Relaxed structures from a DFT study of these cases:
- Ti on Ga's site with added H near the interface of amorphous Al2O3 on amorphous InGa3Zn2O8
- Ti on Ga's site near the interface of amorphous Al2O3 on amorphous InGa3Zn2O8

They can include metastable forms and reference structures, such as a clean host or a free molecule. Learned potentials proposed many of the starting structures, and made any amorphous part.

A periodic cell (Al52Ga29HIn10O158TiZn20), relaxed in HSE06:
271
Lattice="11 0 0 0 11 0 0 0 25.3497" pbc="T T T"
Ga 8.374 3.929 0.224
O 7.87 9.357 0.218
O 0.28 9.9 0.274
In 2.529 3.889 0.402
Zn 7.545 0.303 0.691
Zn 3.601 0.674 0.665
O 5.625 7.183 0.718
Ga 5.541 5.227 0.938
Ga 9.583 9.074 0.922
Ga 3.434 7.323 0.97
O 3.686 5.459 1.111
O 8.95 5.481 1.146
O 5.792 3.172 1.195
In 10.976 6.185 1.227
O 1.511 7.712 1.168
O 8.974 2.846 1.605
O 0.34 0.992 1.739
O 2.971 2.295 1.665
Zn 10.92 2.878 1.655
O 3.27 10.124 1.742
Zn 1.43 9.684 1.89
O 8.977 10.531 2.138
O 6.276 0.334 2.17
O 0.743 4.477 2.327
O 9.871 7.786 2.321
Ga 6.03 2.073 2.607
O 3.924 7.811 2.732
O 5.98 5.49 2.776
Zn 8.304 6.382 2.78
Ga 10.281 0.377 3.13
O 7.249 7.979 3.098
Zn 8.664 3.623 3.3
Ga 5.608 7.272 3.28
Ga 2.806 1.999 3.445
Ga 3.832 9.875 3.451
In 7.277 9.989 3.452
O 0.358 9.826 3.592
O 4.636 2.511 3.849
Zn 4.765 4.548 3.895
O 0.942 6.723 3.878
O 7.253 2.398 3.952
Ga 10.697 8.066 3.961
O 2.833 0.343 4.14
Ga 1.248 4.816 4.066
O 9.969 1.812 4.289
O 8.666 5.198 4.318
Zn 2.802 7.123 4.266
O 5.408 9.751 4.366
O 1.739 2.948 4.553
O 3.092 5.196 4.653
O 2.948 8.901 4.997
O 8.592 10.637 4.956
O 5.127 7.201 5.109
Zn 1.581 10.302 5.127
Ga 8.271 1.473 5.235
Ga 5.455 2.41 5.558
O 5.872 4.22 5.618
O 10.003 7.979 5.63
O 0.495 4.681 5.803
Zn 10.648 2.907 5.856
Ga 4.617 8.83 5.934
O 6.614 1.126 6.153
In 7.767 4.936 6.221
Zn 4.767 5.847 6.369
O 8.72 2.816 6.515
In 2.405 3.82 6.492
Zn 10.689 6.288 6.601
O 4.004 2.401 6.715
In 9.06 9.518 6.696
O 0.535 10.24 6.702
O 4.517 10.41 6.963
O 7.04 9.113 7.201
O 0.901 2.453 7.426
Ga 6.282 10.771 7.425
O 9.134 5.68 7.496
O 1.262 7.014 7.506
O 6.263 5.987 7.627
Zn 1.409 0.581 7.748
O 3.603 5.047 7.697
O 4.186 8.002 7.73
Ga 0.781 8.705 7.803
O 8.743 0.197 8.098
Ga 4.374 1.861 8.424
In 7.973 2.182 8.504
O 10.028 8.79 8.478
Ga 3.807 9.731 8.609
O 6.057 1.136 8.722
Zn 2.839 6.669 8.654
In 6.146 7.784 8.744
O 3.073 0.669 8.834
Ga 5.364 4.779 8.875
O 2.001 9.416 8.928
O 7.041 3.96 9.026
Ga 0.289 2.705 9.191
Zn 8.699 5.103 9.282
O 9.581 3.184 9.548
O 5.445 9.673 9.548
O 0.186 0.821 9.637
O 4.394 3.25 9.622
O 1.532 3.901 9.827
Ga 9.514 10.911 9.798
O 4.745 6.254 9.897
Ga 9.397 7.865 9.943
O 7.679 7.231 10.045
O 10.046 6.218 10.342
Zn 1.855 10.979 10.326
Zn 6.216 0.202 10.578
O 8.163 0.99 10.584
O 2.17 6.801 10.703
Ga 2.983 3.229 10.796
O 9.708 9.439 10.986
In 0.667 5.344 11.194
O 2.919 9.758 11.325
O 2.373 1.642 11.472
In 9.138 2.557 11.714
Ti 4.236 6.202 11.703
Zn 7.682 6.292 11.897
Ga 2.138 8.257 11.898
O 5.291 0.939 12.113
O 10.968 3.51 12.071
O 3.432 4.508 12.056
O 8.209 4.42 12.173
H 5.714 8.751 12.201
O 5.774 6.073 12.385
Zn 3.641 0.09 12.523
O 10.299 1.012 12.802
Ga 1.061 1.486 12.814
Ga 9.781 9.081 12.846
O 3.47 7.453 12.963
O 8.302 7.935 12.973
O 0.56 8.283 12.952
O 0.656 5.621 13.288
O 1.967 0.02 13.537
Ga 6.271 1.562 13.535
Ga 6.617 8.707 13.467
O 8.099 2.038 13.685
O 6.05 3.444 13.719
Zn 4.279 4.092 13.749
Al 0.149 4.035 13.837
Al 7.815 4.003 13.85
O 1.37 2.763 14.037
O 6.758 10.479 14.006
Al 0.712 7.042 14.26
O 9.721 10.018 14.424
Ga 9.47 0.935 14.61
O 9.544 4.005 14.603
O 7.515 5.579 14.772
Al 3.776 7.52 14.795
O 4.245 5.726 14.974
O 5.815 7.712 14.988
O 3.415 9.316 15.092
O 2.12 6.821 15.24
Al 2.051 10.487 15.181
O 5.58 1.417 15.332
O 10.335 7.3 15.283
O 3.333 3.46 15.508
Al 5.914 5.856 15.57
Al 6.58 0 15.65
Al 8.773 6.517 15.703
Al 1.525 2.528 15.816
Al 2.577 5.143 15.825
O 10.598 1.921 15.901
O 0.861 4.308 15.859
Al 9.986 9.017 15.916
O 8.24 0.371 16.103
O 2.354 0.976 16.063
O 8.329 8.248 16.109
O 0.706 9.677 16.054
Al 4.831 2.78 16.227
Al 9.893 3.597 16.376
O 5.861 4.208 16.493
O 5.773 9.796 16.587
Al 6.662 8.242 16.731
Al 4.108 9.35 16.737
O 9.072 5.227 16.918
O 8.183 2.926 16.983
O 4.12 7.634 16.978
O 6.771 6.432 17.127
Al 7.398 4.482 17.333
Al 8.128 1.301 17.591
O 2.662 5.32 17.577
O 2.965 10.211 17.637
O 4.383 2.032 17.724
O 1.651 2.601 17.775
Al 1.207 9.649 17.788
Al 2.785 1.054 17.923
Al 2.952 6.982 18.127
O 10.442 3.517 18.195
O 1.506 7.979 18.227
O 10.313 9.16 18.16
O 6.64 0.657 18.312
Al 1.296 4.37 18.331
O 6.952 8.557 18.472
O 1.017 0.25 18.591
O 9.497 0.899 18.601
Al 0.062 1.854 18.551
O 0.237 5.768 18.601
Al 9.576 5.1 18.94
Al 7.363 6.862 18.926
Al 10.86 7.474 18.962
O 7.606 4.838 19.06
O 9.107 6.898 19.081
Al 5.235 1.59 19.231
Al 6.487 10.087 19.384
Al 9.581 10.289 19.375
O 4.831 9.382 19.645
O 3.505 0.941 19.681
O 3.574 6.814 19.753
O 6.084 2.943 20.136
O 1.997 4.276 20.062
O 6.073 6.471 20.089
O 8.073 10.104 20.223
O 0.61 1.93 20.261
Al 1.101 0.181 20.486
Al 6.256 4.731 20.517
O 5.845 0.497 20.616
Al 5.017 7.858 20.623
O 2.2 9.755 20.591
O 9.882 4.726 20.667
O 0.286 7.524 20.683
Al 3.873 10.475 20.674
Al 3.052 5.524 20.809
O 10.555 10.359 20.798
Al 1.43 3.07 21.247
O 4.474 4.624 21.387
Al 6.685 1.849 21.482
Al 0.144 5.849 21.521
Al 1.825 8.167 21.531
O 6.348 8.624 21.604
O 1.904 6.269 21.913
O 3.695 8.21 21.871
Al 7.717 9.592 21.885
O 8.359 2.364 21.978
O 7.289 4.897 22.028
Al 8.979 4.241 22.144
O 1.124 0.42 22.281
O 2.795 2.472 22.259
O 0.513 4.004 22.39
O 4.022 10.944 22.473
Al 10.737 10.196 22.599
Al 4.241 3.413 22.659
O 9.201 9.07 22.714
O 5.726 2.473 22.843
O 9.88 6.048 22.758
O 7.213 0.111 22.85
Al 2.594 0.843 23.043
O 0.918 8.842 23.038
Al 6.665 5.774 23.442
O 5.098 6.408 23.434
Al 8.541 1.371 23.46
Al 9.336 7.487 23.537
Al 4.302 7.925 23.473
Al 5.483 10.81 23.508
O 10.043 0.488 23.872
O 9.333 3.789 23.943
O 7.669 7.117 24.028
Al 0.098 3.977 24.062
O 5.469 9.153 24.141
O 4.122 3.493 24.418
O 2.97 8.027 24.627
O 2.163 0.564 24.692
Al 5.776 2.592 24.762
O 6.703 4.587 24.827
Al 1.134 8.396 24.776
O 5.18 0.865 24.886
O 7.595 1.911 24.863
O 0.981 5.156 25.006
O 10.348 7.709 24.98
O 0.567 2.601 25.068
Al 6.657 8.189 25.053
Al 0.453 0.757 25.22

A periodic cell (Al52Ga29HIn10O158TiZn20, charge +1, net moment 1 μB), relaxed in HSE06:
271
Lattice="11 0 0 0 11 0 0 0 25.3497" pbc="T T T"
Ga 8.366 3.907 0.215
O 7.863 9.35 0.233
O 0.279 9.893 0.285
In 2.527 3.886 0.402
Zn 7.498 0.279 0.659
Zn 3.592 0.672 0.658
O 5.616 7.192 0.737
Ga 5.541 5.226 0.923
Ga 9.585 9.069 0.926
Ga 3.439 7.322 0.973
O 3.687 5.455 1.123
O 8.951 5.462 1.145
O 5.797 3.161 1.194
In 10.975 6.175 1.218
O 1.514 7.701 1.173
O 8.976 2.835 1.606
Zn 10.922 2.881 1.649
O 0.362 0.997 1.728
O 2.976 2.293 1.669
O 3.284 10.128 1.755
Zn 1.451 9.657 1.883
O 6.28 0.316 2.177
O 8.994 10.513 2.164
O 0.749 4.476 2.337
O 9.882 7.776 2.328
Ga 6.045 2.058 2.597
O 3.93 7.816 2.748
O 5.996 5.481 2.76
Zn 8.319 6.401 2.76
Ga 10.328 0.362 3.103
O 7.254 7.978 3.105
Zn 8.623 3.671 3.253
Ga 5.618 7.257 3.262
Ga 2.814 1.99 3.444
In 7.302 9.983 3.449
Ga 3.86 9.882 3.458
O 0.387 9.812 3.598
O 4.651 2.503 3.84
Zn 4.761 4.537 3.846
O 7.279 2.384 3.94
O 0.964 6.723 3.904
Ga 10.712 8.058 3.964
Ga 1.27 4.819 4.069
O 2.861 0.342 4.16
O 10.027 1.737 4.317
O 8.693 5.215 4.3
Zn 2.815 7.129 4.279
O 5.432 9.779 4.396
O 1.763 2.947 4.567
O 3.123 5.197 4.665
O 2.979 8.898 5.034
O 8.521 10.616 5.041
O 5.172 7.199 5.118
Zn 1.6 10.297 5.126
Ga 8.327 1.482 5.212
Ga 5.483 2.445 5.536
O 5.908 4.237 5.565
O 10.039 7.988 5.646
Zn 10.713 2.901 5.827
O 0.539 4.688 5.815
Ga 4.655 8.814 5.919
O 6.673 1.221 6.197
In 7.816 4.947 6.196
Zn 4.804 5.801 6.339
O 8.784 2.839 6.483
In 2.443 3.831 6.505
Zn 10.751 6.301 6.607
O 4.056 2.409 6.727
In 9.118 9.514 6.733
O 0.608 10.228 6.734
O 4.607 10.387 6.984
Ga 6.373 10.811 7.333
O 0.942 2.478 7.445
O 7.096 9.142 7.382
O 9.181 5.698 7.481
O 1.332 7.016 7.526
O 6.317 5.929 7.582
O 3.653 5.05 7.722
Zn 1.39 0.613 7.77
O 4.259 8.014 7.787
Ga 0.849 8.704 7.835
O 8.845 0.233 8.105
Ga 4.417 1.828 8.42
In 8.048 2.19 8.452
O 10.106 8.816 8.497
Ga 3.791 9.736 8.548
O 6.087 1.039 8.75
Zn 2.886 6.648 8.705
In 6.19 7.675 8.738
O 3.105 0.631 8.803
Ga 5.42 4.73 8.875
O 7.103 3.925 9.021
O 2.042 9.373 9.026
Ga 0.349 2.737 9.217
Zn 8.796 5.105 9.256
O 9.633 3.201 9.549
O 4.45 3.201 9.63
O 0.262 0.841 9.668
O 1.588 3.931 9.841
Ga 9.586 10.94 9.82
O 4.949 6.201 9.925
O 5.239 9.64 9.885
O 7.785 7.272 9.975
Ga 9.505 7.888 9.959
O 10.135 6.231 10.354
Zn 1.964 10.989 10.362
Zn 6.317 0.432 10.644
O 8.221 1.036 10.582
H 4.652 9.452 10.655
Ga 3.044 3.273 10.821
O 2.277 6.84 10.754
O 9.773 9.473 11.005
In 0.772 5.375 11.238
O 3.081 9.776 11.407
O 2.394 1.669 11.486
In 9.146 2.635 11.706
Ti 4.343 6.405 11.748
Zn 7.765 6.351 11.787
O 3.439 4.584 12.033
Ga 2.211 8.292 11.978
O 5.279 1.073 12.122
O 10.978 3.546 12.094
O 8.161 4.495 12.138
O 6.005 7.095 12.358
Zn 3.646 0.197 12.626
O 10.258 1.057 12.811
Ga 1.032 1.528 12.799
Ga 9.845 9.118 12.872
O 8.477 7.874 12.977
O 0.616 8.326 12.995
O 3.458 7.496 13.103
O 0.675 5.653 13.324
O 1.929 0.041 13.529
Ga 6.177 1.901 13.466
O 8.02 2.137 13.616
Ga 6.736 8.303 13.584
O 5.984 3.709 13.7
Al 7.825 4.121 13.837
Zn 4.102 4.171 13.764
O 6.554 10.093 13.808
Al 0.16 4.069 13.879
O 1.372 2.776 14.038
Al 0.716 7.071 14.304
O 9.716 10.038 14.457
Ga 9.438 0.955 14.591
O 9.525 4.043 14.595
O 7.496 5.641 14.787
Al 3.737 7.533 14.925
O 4.203 5.725 15.045
O 5.786 7.636 15.115
O 3.402 9.35 15.137
O 5.513 1.39 15.155
Al 2.024 10.49 15.179
O 2.083 6.83 15.332
O 10.334 7.305 15.331
Al 6.476 10.874 15.356
O 3.307 3.452 15.52
Al 5.884 5.808 15.638
Al 8.777 6.516 15.739
Al 1.501 2.525 15.82
O 0.834 4.305 15.843
O 8.073 0.407 15.92
O 10.554 1.927 15.868
Al 2.538 5.143 15.87
Al 9.977 9.012 15.964
O 2.326 0.975 16.062
O 8.293 8.241 16.104
O 0.702 9.669 16.058
Al 4.806 2.735 16.196
Al 9.846 3.584 16.382
O 5.854 4.15 16.496
O 5.772 9.817 16.549
Al 6.632 8.232 16.758
Al 4.105 9.392 16.782
O 9.039 5.204 16.932
O 8.155 2.896 16.967
O 4.07 7.664 17
O 6.74 6.393 17.184
Al 7.375 4.444 17.372
Al 8.042 1.238 17.49
O 2.635 5.308 17.613
O 4.38 1.974 17.685
O 2.94 10.224 17.674
O 1.619 2.594 17.771
Al 1.194 9.644 17.79
Al 2.756 1.054 17.93
Al 2.914 6.982 18.148
O 10.266 9.142 18.113
O 10.408 3.499 18.194
O 6.617 0.638 18.34
O 1.47 7.979 18.25
Al 1.271 4.352 18.367
O 9.449 0.848 18.484
Al 0.008 1.833 18.541
O 6.921 8.547 18.485
O 0.973 0.241 18.588
O 0.209 5.752 18.608
Al 7.335 6.847 18.945
Al 9.551 5.083 18.958
Al 10.831 7.458 18.969
O 7.595 4.804 19.091
O 9.08 6.885 19.085
Al 5.219 1.573 19.224
Al 9.55 10.281 19.344
Al 6.463 10.079 19.403
O 4.798 9.377 19.632
O 3.478 0.958 19.682
O 3.551 6.806 19.763
O 6.05 2.927 20.14
O 1.981 4.259 20.077
O 6.049 6.455 20.106
O 8.057 10.107 20.221
O 0.565 1.924 20.25
Al 1.074 0.175 20.478
Al 6.232 4.714 20.533
O 5.802 0.478 20.629
Al 4.991 7.853 20.618
O 2.183 9.758 20.594
O 9.87 4.717 20.679
O 0.263 7.516 20.688
Al 3.858 10.484 20.67
Al 3.034 5.513 20.823
O 10.529 10.348 20.774
Al 1.403 3.046 21.251
O 4.457 4.616 21.404
Al 6.665 1.83 21.481
Al 0.129 5.84 21.534
Al 1.809 8.163 21.53
O 6.329 8.632 21.582
O 1.885 6.267 21.919
O 3.679 8.202 21.873
Al 7.704 9.588 21.881
O 8.34 2.356 21.971
O 7.272 4.886 22.036
Al 8.96 4.223 22.145
O 1.093 0.421 22.272
O 2.774 2.456 22.261
O 0.504 3.996 22.391
O 4 10.934 22.477
Al 10.714 10.187 22.586
Al 4.222 3.392 22.661
O 9.186 9.062 22.712
O 7.203 0.108 22.847
O 5.709 2.453 22.846
O 9.869 6.036 22.775
Al 2.569 0.826 23.036
O 0.903 8.841 23.037
Al 6.655 5.774 23.443
Al 8.535 1.37 23.457
O 5.09 6.413 23.459
Al 9.328 7.481 23.54
Al 4.291 7.928 23.473
Al 5.469 10.808 23.5
O 10.031 0.478 23.873
O 9.326 3.764 23.939
O 7.659 7.117 24.032
Al 0.09 3.969 24.061
O 5.465 9.151 24.135
O 4.115 3.48 24.423
O 2.965 8.034 24.634
O 2.155 0.549 24.688
Al 5.768 2.581 24.761
O 6.698 4.586 24.828
Al 1.129 8.395 24.773
O 5.189 0.848 24.899
O 7.589 1.91 24.863
O 0.977 5.147 25.006
O 10.341 7.706 24.986
O 0.565 2.595 25.065
Al 6.646 8.188 25.053
Al 0.447 0.75 25.212

A periodic cell (Al52Ga29HIn10O158TiZn20, charge +1, net moment 1 μB), relaxed in HSE06:
271
Lattice="11 0 0 0 11 0 0 0 25.3497" pbc="T T T"
O 7.876 9.37 0.2
Ga 8.354 3.945 0.289
O 0.298 9.919 0.269
In 2.538 3.902 0.41
Zn 7.553 0.314 0.645
Zn 3.615 0.688 0.695
O 5.596 7.216 0.65
Ga 5.539 5.251 0.932
Ga 9.595 9.091 0.925
Ga 3.454 7.348 0.99
O 3.691 5.478 1.107
O 8.979 5.498 1.126
O 5.811 3.19 1.192
O 1.533 7.736 1.179
In 0.009 6.204 1.254
O 9.003 2.855 1.623
O 2.994 2.308 1.674
Zn 10.947 2.895 1.683
O 3.291 10.113 1.735
O 0.366 1.008 1.757
Zn 1.442 9.708 1.903
O 6.295 0.348 2.145
O 8.995 10.548 2.117
O 0.786 4.491 2.323
O 9.881 7.798 2.319
Ga 6.042 2.081 2.602
O 3.951 7.816 2.747
O 5.991 5.522 2.759
Zn 8.314 6.386 2.775
Ga 10.286 0.387 3.138
O 7.26 7.995 3.053
Zn 8.7 3.601 3.343
Ga 5.63 7.294 3.322
In 7.29 10.004 3.426
Ga 2.824 2.009 3.453
Ga 3.85 9.876 3.451
O 0.366 9.839 3.595
O 4.651 2.52 3.845
Zn 4.783 4.559 3.881
O 0.947 6.732 3.862
O 7.26 2.395 3.95
Ga 10.704 8.078 3.961
O 2.846 0.344 4.128
Ga 1.274 4.825 4.072
O 9.972 1.838 4.281
O 8.672 5.209 4.309
Zn 2.802 7.136 4.267
O 5.431 9.752 4.358
O 1.758 2.961 4.556
O 3.114 5.218 4.647
O 8.611 10.647 4.932
O 2.969 8.906 4.997
O 5.172 7.212 5.135
Zn 1.602 10.309 5.13
Ga 8.274 1.475 5.238
Ga 5.463 2.418 5.557
O 5.878 4.229 5.602
O 10.001 7.982 5.622
O 0.506 4.692 5.8
Zn 10.646 2.925 5.867
Ga 4.639 8.84 5.941
O 6.622 1.133 6.159
In 7.763 4.959 6.212
Zn 4.762 5.842 6.364
O 8.719 2.831 6.503
In 2.405 3.817 6.506
Zn 10.693 6.295 6.598
O 4.012 2.408 6.714
In 9.049 9.516 6.677
O 0.546 10.248 6.695
O 4.52 10.422 6.962
O 7.031 9.111 7.187
O 0.897 2.457 7.423
Ga 6.287 10.775 7.432
O 9.132 5.696 7.487
O 1.257 7.029 7.505
O 6.261 5.984 7.625
Zn 1.411 0.588 7.748
O 3.6 5.053 7.697
O 4.186 8.011 7.729
Ga 0.782 8.721 7.802
O 8.729 0.199 8.07
Ga 4.376 1.863 8.421
In 7.962 2.185 8.479
O 10.022 8.816 8.47
Zn 2.843 6.683 8.637
Ga 3.805 9.74 8.606
O 6.056 1.138 8.725
In 6.14 7.782 8.74
O 3.07 0.68 8.841
Ga 5.365 4.781 8.875
O 2.001 9.424 8.934
O 7.039 3.959 9.031
Ga 0.281 2.705 9.192
Zn 8.695 5.098 9.266
O 9.566 3.176 9.523
O 5.443 9.674 9.544
O 0.179 0.819 9.629
O 4.398 3.252 9.619
O 1.542 3.902 9.797
Ga 9.512 10.894 9.762
O 4.75 6.257 9.896
Ga 9.39 7.86 9.918
O 7.676 7.224 10.036
O 10.046 6.217 10.318
Zn 1.847 10.99 10.332
Zn 6.208 0.196 10.578
O 8.159 0.964 10.568
O 2.177 6.816 10.687
Ga 2.985 3.233 10.784
O 9.707 9.43 10.966
In 0.687 5.362 11.137
O 2.904 9.774 11.342
O 2.364 1.663 11.492
In 9.098 2.534 11.677
Ti 4.237 6.201 11.697
Zn 7.675 6.281 11.884
Ga 2.136 8.261 11.894
O 10.95 3.494 11.965
O 3.417 4.515 12.048
O 5.28 0.938 12.11
O 8.225 4.412 12.183
H 5.697 8.743 12.187
O 5.772 6.062 12.387
Zn 3.626 0.104 12.533
O 10.291 1.061 12.817
Ga 1.058 1.518 12.835
Ga 9.769 9.056 12.81
O 0.555 8.267 12.944
O 3.456 7.441 12.961
O 8.287 7.922 12.96
O 0.611 5.598 13.254
Ga 6.253 1.56 13.533
Ga 6.603 8.7 13.45
O 1.946 0.052 13.551
O 8.081 2.039 13.687
O 6.034 3.442 13.708
Al 0.038 4.013 13.676
Zn 4.264 4.087 13.74
Al 7.798 3.989 13.85
O 6.743 10.469 14.002
O 1.277 2.83 14.075
Al 0.697 7.01 14.235
O 9.713 10.015 14.374
Ga 9.456 0.935 14.6
O 9.549 4.006 14.611
O 7.507 5.561 14.776
Al 3.75 7.499 14.79
O 4.236 5.714 14.975
O 5.804 7.706 14.979
O 3.358 9.297 15.078
O 2.095 6.769 15.227
Al 2.003 10.481 15.183
O 5.569 1.411 15.329
O 10.317 7.281 15.252
O 3.316 3.437 15.493
Al 5.904 5.842 15.564
Al 6.571 10.996 15.645
Al 8.763 6.499 15.701
Al 1.473 2.508 15.85
Al 2.586 5.111 15.841
Al 9.961 9.003 15.838
O 10.575 1.9 15.916
O 8.241 0.347 16.093
O 2.326 0.961 16.072
O 0.875 4.276 16.122
O 8.322 8.239 16.097
O 0.658 9.671 16.073
Al 4.813 2.767 16.227
Al 9.9 3.585 16.389
O 5.845 4.196 16.489
O 5.744 9.797 16.576
Al 6.639 8.238 16.697
Al 4.075 9.353 16.704
O 9.054 5.212 16.927
O 8.174 2.909 16.976
O 4.102 7.639 16.962
O 6.751 6.431 17.119
Al 7.381 4.456 17.329
Al 8.145 1.283 17.58
O 2.712 5.305 17.587
O 4.378 2.024 17.733
O 2.954 10.194 17.656
O 1.629 2.54 17.821
Al 1.174 9.633 17.811
Al 2.772 1.039 17.94
Al 2.933 6.97 18.094
O 10.399 3.486 18.226
Al 1.251 4.359 18.198
O 1.502 7.966 18.24
O 6.647 0.647 18.293
O 10.322 9.141 18.251
O 6.935 8.561 18.439
O 0.998 0.22 18.634
O 9.471 0.864 18.641
Al 0.044 1.834 18.598
O 0.224 5.769 18.569
Al 9.574 5.097 18.917
Al 7.351 6.862 18.895
Al 10.846 7.464 18.974
O 7.556 4.842 19.057
O 9.088 6.886 19.076
Al 5.239 1.604 19.245
Al 6.485 10.104 19.322
Al 9.566 10.258 19.426
O 3.502 0.93 19.688
O 3.563 6.78 19.725
O 4.889 9.335 19.752
O 1.951 4.263 20.021
O 6.105 6.519 20.139
O 6.113 2.907 20.182
O 0.579 1.899 20.305
O 8.028 9.993 20.256
Al 1.087 0.155 20.513
Al 6.266 4.709 20.518
O 5.831 0.467 20.582
Al 4.88 7.757 20.569
O 2.208 9.734 20.615
O 9.879 4.756 20.651
O 0.261 7.507 20.707
Al 3.882 10.488 20.684
Al 3.017 5.471 20.763
O 10.518 10.369 20.865
Al 1.425 3.067 21.224
O 4.47 4.617 21.344
Al 0.148 5.828 21.52
Al 1.803 8.157 21.547
Al 6.717 1.76 21.55
O 6.454 8.469 21.776
O 1.91 6.252 21.893
O 3.707 8.167 21.881
O 8.392 2.4 21.967
O 7.301 4.906 22.027
Al 7.78 9.69 21.971
Al 8.984 4.256 22.098
O 1.143 0.404 22.306
O 2.795 2.491 22.252
O 0.5 3.996 22.378
O 4.014 10.952 22.477
Al 4.252 3.426 22.65
Al 10.753 10.229 22.661
O 7.108 0.142 22.768
O 9.889 5.985 22.811
O 9.22 9.098 22.796
O 5.728 2.477 22.856
Al 2.602 0.87 23.053
O 0.92 8.834 23.054
Al 6.681 5.769 23.443
O 5.096 6.354 23.406
Al 4.289 7.857 23.486
Al 5.468 10.844 23.504
Al 8.813 1.793 23.587
Al 9.365 7.47 23.562
O 10.096 0.592 23.921
O 9.357 3.63 23.944
O 7.691 7.106 24.029
O 5.548 9.109 23.965
Al 0.133 4.008 24.063
O 4.129 3.499 24.417
O 2.99 8.05 24.639
O 2.193 0.595 24.706
Al 5.776 2.592 24.763
O 6.731 4.61 24.837
Al 1.149 8.41 24.796
O 5.197 0.852 24.909
O 7.6 1.951 24.872
O 0.992 5.198 24.998
O 10.368 7.715 24.997
Al 6.685 8.194 25.031
O 0.617 2.646 25.089
Al 0.496 0.788 25.253
